Relaxed surfaces of Mo2C (Pbcn)

Miller indices refer to the conventional cell with roughly a = 4.7 Å, b = 6.0 Å, c = 5.2 Å. A slab's termination, or an adsorbate's site, needn't be the most stable one. Unless it was free, the lattice is the bulk crystal's, which may come from another functional.

A (121) slab (16 C and 32 Mo atoms), relaxed in r2SCAN:
48
Lattice="7.032 0 0 -0.6924 9.2527 0 0 0 23.7111" pbc="T T F"
C 3.409 8.816 7.497
C 3.777 5.104 8.235
Mo 5.496 0.705 8.338
C 5.758 2.786 8.287
Mo 1.731 5.116 8.449
Mo -0.088 7.783 8.381
Mo 3.64 2.988 8.517
Mo 2.606 0.305 8.61
Mo 3.84 7.243 8.628
Mo 0.782 2.677 8.684
Mo 5.774 4.834 8.684
C 0.245 6.125 9.482
C 5.385 8.375 9.52
Mo 5.57 2.682 10.535
Mo 3.665 4.993 10.497
Mo 1.746 7.319 10.488
Mo 0.445 0.363 10.601
C 2.544 0.182 10.681
C 0.632 2.471 10.705
Mo 2.716 2.273 10.911
Mo 0.752 4.581 10.898
Mo 5.854 6.833 10.876
Mo 3.93 9.201 10.886
C 2.196 5.767 11.835
C 4.143 3.485 11.876
Mo 2.41 0.052 12.825
Mo 0.486 2.42 12.835
Mo 5.587 4.672 12.813
Mo 3.624 6.98 12.8
C 5.708 6.781 13.006
C 3.795 9.071 13.03
Mo 5.895 8.889 13.11
Mo 4.593 1.934 13.223
Mo 2.675 4.26 13.214
Mo 0.77 6.571 13.176
C 0.955 0.878 14.191
C 6.095 3.128 14.229
Mo 0.566 4.418 15.027
Mo 5.557 6.576 15.027
Mo 2.5 2.01 15.083
Mo 3.733 8.948 15.101
Mo 2.699 6.265 15.194
Mo 6.428 1.47 15.33
Mo 4.609 4.137 15.262
C 0.582 6.467 15.424
Mo 0.844 8.547 15.373
C 2.563 4.148 15.476
C 2.931 0.437 16.214

A (121) slab with H2O added as an adsorbate (16 C, 2 H, 32 Mo and 1 O atoms), relaxed in r2SCAN with the first 25 atoms held:
51
Lattice="7.032 0 0 -0.6924 9.2527 0 0 0 23.7111" pbc="T T F"
C 3.409 8.816 6.247
C 5.758 2.786 7.037
C 3.777 5.104 6.985
Mo 5.496 0.705 7.088
Mo -0.088 7.783 7.131
Mo 1.731 5.116 7.199
Mo 3.64 2.988 7.267
Mo 2.606 0.305 7.36
Mo 0.782 2.677 7.434
Mo 5.774 4.834 7.434
Mo 3.84 7.243 7.378
C 0.245 6.125 8.232
C 5.385 8.375 8.27
Mo 3.665 4.993 9.247
Mo 1.746 7.319 9.238
Mo 5.57 2.682 9.285
C 2.544 0.182 9.431
Mo 0.445 0.363 9.351
C 0.632 2.471 9.455
Mo 0.752 4.581 9.648
Mo 5.854 6.833 9.626
Mo 3.93 9.201 9.636
Mo 2.716 2.273 9.661
C 4.143 3.485 10.626
C 2.196 5.767 10.585
Mo 3.632 6.975 11.541
Mo 2.402 0.061 11.588
Mo 0.494 2.403 11.599
Mo 5.591 4.671 11.56
C 5.716 6.776 11.754
C 3.796 9.07 11.762
Mo 0.776 6.581 11.925
Mo 5.901 8.887 11.88
Mo 4.605 1.93 11.961
Mo 2.681 4.262 11.963
C 0.925 0.877 12.999
C 6.104 3.117 12.974
Mo 2.509 2.005 13.835
Mo 0.57 4.42 13.779
Mo 5.566 6.58 13.773
Mo 3.715 8.926 13.815
Mo 2.708 6.26 13.944
Mo 4.612 4.134 13.996
Mo 6.357 1.472 14.125
Mo 0.882 8.537 14.132
C 2.565 4.14 14.233
C 0.589 6.461 14.171
C 2.964 0.464 14.994
H 4.93 1.187 16.317
O 5.878 1.429 16.324
H 5.937 2.314 16.705

A (121) slab with NH3 added as an adsorbate (16 C, 3 H, 32 Mo and 1 N atoms), relaxed in r2SCAN with the first 25 atoms held:
52
Lattice="7.032 0 0 -0.6924 9.2527 0 0 0 23.7111" pbc="T T F"
C 3.409 8.816 6.247
C 5.758 2.786 7.037
C 3.777 5.104 6.985
Mo 5.496 0.705 7.088
Mo -0.088 7.783 7.131
Mo 1.731 5.116 7.199
Mo 3.64 2.988 7.267
Mo 2.606 0.305 7.36
Mo 0.782 2.677 7.434
Mo 5.774 4.834 7.434
Mo 3.84 7.243 7.378
C 0.245 6.125 8.232
C 5.385 8.375 8.27
Mo 3.665 4.993 9.247
Mo 1.746 7.319 9.238
Mo 5.57 2.682 9.285
C 2.544 0.182 9.431
Mo 0.445 0.363 9.351
C 0.632 2.471 9.455
Mo 0.752 4.581 9.648
Mo 5.854 6.833 9.626
Mo 3.93 9.201 9.636
Mo 2.716 2.273 9.661
C 4.143 3.485 10.626
C 2.196 5.767 10.585
Mo 2.403 0.058 11.579
Mo 0.486 2.407 11.594
Mo 5.59 4.667 11.567
Mo 3.628 6.977 11.552
C 5.711 6.774 11.755
C 3.795 9.069 11.771
Mo 0.772 6.575 11.923
Mo 5.9 8.883 11.868
Mo 4.595 1.933 11.966
Mo 2.681 4.261 11.964
C 0.932 0.874 12.97
C 6.097 3.105 12.987
Mo 2.506 2.007 13.832
Mo 0.57 4.42 13.772
Mo 5.566 6.582 13.778
Mo 3.732 8.958 13.835
Mo 2.709 6.263 13.943
Mo 4.614 4.137 14.004
Mo 6.4 1.459 14.138
Mo 0.876 8.539 14.122
C 2.566 4.142 14.234
C 0.59 6.462 14.173
C 2.939 0.454 14.991
N 6.245 1.396 16.376
H 5.262 1.359 16.632
H 6.696 0.557 16.725
H 6.673 2.201 16.82
